Relaxed surfaces of GaCdSbS (Pca21)

Miller indices refer to the conventional cell with roughly a = 7.3 Å, b = 8.5 Å, c = 6.9 Å. A slab's termination, or an adsorbate's site, needn't be the most stable one. Unless it was free, the lattice is the bulk crystal's, which may come from another functional.

A (010) slab (8 Cd, 8 Ga, 8 S and 8 Sb atoms), relaxed in r2SCAN+rVV10:
32
Lattice="6.9712 0 0 0 7.3128 0 0 0 29.0029" pbc="T T F"
S 2.762 0.5 7.119
S 6.248 3.156 7.119
Cd 0.382 0.976 7.688
Cd 3.867 2.68 7.688
Ga 6.769 4.11 9.153
Ga 3.284 6.859 9.153
Sb 2.415 4.381 9.285
Sb 5.901 6.588 9.285
Sb 2.426 0.699 11.367
Sb 5.911 2.958 11.367
Ga 6.772 0.471 11.456
Ga 3.286 3.185 11.456
Cd 0.151 4.358 13.419
Cd 3.636 6.611 13.419
S 2.725 4.199 13.485
S 6.21 6.77 13.485
S 2.725 0.542 15.518
S 6.21 3.114 15.518
Cd 0.151 0.701 15.584
Cd 3.636 2.955 15.584
Ga 6.772 4.128 17.547
Ga 3.286 6.841 17.547
Sb 2.426 4.355 17.636
Sb 5.911 6.614 17.636
Sb 2.415 0.725 19.718
Sb 5.901 2.932 19.718
Ga 6.769 0.454 19.85
Ga 3.284 3.203 19.85
Cd 0.382 4.633 21.315
Cd 3.867 6.337 21.315
S 2.762 4.157 21.883
S 6.248 6.812 21.883

A (210) slab (16 Cd, 16 Ga, 16 S and 16 Sb atoms), relaxed in r2SCAN+rVV10 with the first 24 atoms held:
64
Lattice="6.9712 0 0 0 18.2091 0 0 0 27.3828" pbc="T T F"
Sb 5.938 13.73 11.386
Ga 3.322 13.767 11.613
Ga 6.808 16.19 11.598
Sb 2.453 16.227 11.825
Cd 3.669 2.752 12.205
S 6.241 2.778 12.372
Ga 6.808 5.047 12.492
Sb 2.453 5.189 12.672
Cd 3.669 9.898 13.064
S 6.241 10.003 13.197
S 2.755 12.318 13.363
Cd 0.184 12.422 13.496
Sb 5.938 17.131 13.887
Ga 3.322 17.273 14.068
S 2.755 1.333 14.188
Cd 0.184 1.359 14.355
Sb 5.938 6.093 14.735
Ga 6.808 8.554 14.947
Ga 3.322 6.13 14.961
Sb 2.453 8.591 15.173
Cd 3.669 13.325 15.554
S 6.241 13.351 15.721
Ga 6.808 15.62 15.84
Sb 2.453 15.762 16.021
Sb 6.02 14.026 6.863
S 2.789 16.66 7.506
Sb 6.028 2.93 7.665
Ga 3.73 14.645 7.85
Cd 0.351 16.157 8.008
Sb 2.512 5.741 8.247
Ga 3.708 3.459 8.685
Ga 0.042 5.06 8.712
S 6.318 10.434 8.929
Ga 6.693 12.712 9.058
Sb 2.393 12.88 9.279
Cd 3.908 10.607 9.371
Cd 3.68 17.579 9.73
S 6.265 17.631 9.844
S 2.755 1.791 9.982
Cd 0.111 1.912 10.054
Sb 5.938 6.569 10.535
Ga 3.299 6.605 10.627
S 2.751 8.904 10.858
Cd 0.161 9.073 10.926
Cd 3.568 2.14 16.543
S 6.235 2.348 16.567
S 2.785 4.676 16.714
Cd 0.205 4.769 16.836
Sb 5.914 9.452 17.258
Ga 3.258 9.527 17.513
S 2.768 11.855 17.532
Cd 0.179 11.886 17.736
Ga 0.274 0.748 17.861
Sb 5.886 16.739 18.079
Ga 3.212 16.809 18.329
Cd 3.834 6.154 18.553
Ga 0.224 7.681 18.715
Sb 2.573 1.09 18.919
S 6.272 5.657 19.066
Cd 4.023 13.277 19.227
Cd 0.394 14.975 19.583
Sb 2.523 8.28 19.716
S 6.31 12.77 19.944
S 2.814 15.293 20.049

A (010) slab (12 Cd, 12 Ga, 12 S and 12 Sb atoms), relaxed in r2SCAN+rVV10 with the first 16 atoms held:
48
Lattice="6.9712 0 0 0 7.3128 0 0 0 37.341" pbc="T T F"
S 2.755 0.541 15.528
S 6.241 3.115 15.528
Cd 0.184 0.705 15.571
Cd 3.669 2.952 15.571
Ga 6.808 4.136 17.558
Sb 2.453 4.359 17.615
Sb 5.938 6.611 17.615
Ga 3.322 6.833 17.558
Sb 2.453 0.702 19.726
Sb 5.938 2.954 19.726
Ga 6.808 0.48 19.783
Ga 3.322 3.177 19.783
S 2.755 4.198 21.813
Cd 0.184 4.361 21.77
Cd 3.669 6.608 21.77
S 6.241 6.772 21.813
S 2.798 0.499 7.119
S 6.284 3.157 7.119
Cd 0.416 0.974 7.681
Cd 3.901 2.682 7.681
Ga 6.806 4.112 9.153
Ga 3.321 6.858 9.153
Sb 2.452 4.381 9.282
Sb 5.937 6.588 9.282
Sb 2.461 0.698 11.366
Sb 5.946 2.959 11.366
Ga 6.807 0.473 11.453
Ga 3.321 3.184 11.453
Cd 0.178 4.356 13.426
Cd 3.664 6.614 13.426
S 2.754 4.199 13.479
S 6.239 6.77 13.479
S 2.754 0.543 23.862
Cd 0.178 0.699 23.915
Cd 3.664 2.957 23.915
S 6.239 3.114 23.862
Ga 6.807 4.129 25.888
Ga 3.321 6.84 25.888
Sb 2.461 4.354 25.975
Sb 5.946 6.615 25.975
Sb 2.452 0.724 28.059
Sb 5.937 2.932 28.059
Ga 6.806 0.455 28.188
Ga 3.321 3.201 28.188
Cd 0.416 4.631 29.66
Cd 3.901 6.339 29.66
S 2.798 4.156 30.222
S 6.284 6.813 30.222
